Relaxed structures: Fe(110) on HfC(110) (rock salt structure)

The metal film is strained to fit the substrate, and the learned potential PET-MAD placed it. DFT then relaxed the substrate's upper half and the film's two nearest planes, with the rest of the film rigid.

The substrate's slab alone (15 C and 15 Hf atoms), relaxed in r2SCAN+rVV10:
30
Lattice="3.2741 4.6302 0 -6.5481 4.6302 0 0 0 25.0982" pbc="T T F"
C -3.274 2.315 5.5
C 0 2.315 5.5
C -3.274 6.945 5.5
Hf 0 0.001 5.58
Hf -3.274 4.631 5.58
Hf 0 4.631 5.58
C -4.911 4.631 7.022
C -1.637 4.631 7.022
C 1.637 4.631 7.022
Hf -1.637 2.316 7.056
Hf 1.637 2.316 7.056
Hf -1.637 6.946 7.056
Hf 0 0 8.716
C -3.274 2.315 8.716
C 0 2.315 8.716
Hf -3.274 4.63 8.716
Hf 0 4.63 8.716
C -3.274 6.945 8.716
Hf -1.637 2.316 10.376
Hf 1.637 2.316 10.376
C -4.911 4.631 10.41
C -1.637 4.631 10.41
C 1.637 4.631 10.41
Hf -1.637 6.946 10.376
Hf 0 0.001 11.851
C -3.274 2.315 11.931
C 0 2.315 11.931
Hf -3.274 4.631 11.851
Hf 0 4.631 11.851
C -3.274 6.945 11.931

The strained film alone (32 Fe atoms), relaxed in r2SCAN+rVV10:
32
Lattice="3.2741 4.6302 0 -6.5481 4.6302 0 0 0 25.0982" pbc="T T F"
Fe -2.061 2.642 14.165
Fe 0.395 2.642 14.165
Fe -5.335 4.957 14.165
Fe -2.879 4.957 14.165
Fe -0.424 4.957 14.165
Fe 2.032 4.957 14.165
Fe -3.698 7.272 14.165
Fe -1.242 7.272 14.165
Fe -0.42 1.482 16.178
Fe -3.694 3.797 16.178
Fe -1.239 3.797 16.178
Fe 1.217 3.797 16.178
Fe -4.513 6.112 16.178
Fe -2.057 6.112 16.178
Fe 0.398 6.112 16.178
Fe -2.876 8.428 16.178
Fe -2.042 2.629 18.21
Fe 0.413 2.629 18.21
Fe -5.316 4.944 18.21
Fe -2.861 4.944 18.21
Fe -0.405 4.944 18.21
Fe 2.05 4.944 18.21
Fe -3.679 7.259 18.21
Fe -1.224 7.259 18.21
Fe -0.405 1.472 20.229
Fe -3.679 3.787 20.229
Fe -1.224 3.787 20.229
Fe 1.232 3.787 20.229
Fe -4.498 6.102 20.229
Fe -2.042 6.102 20.229
Fe 0.413 6.102 20.229
Fe -2.861 8.417 20.229
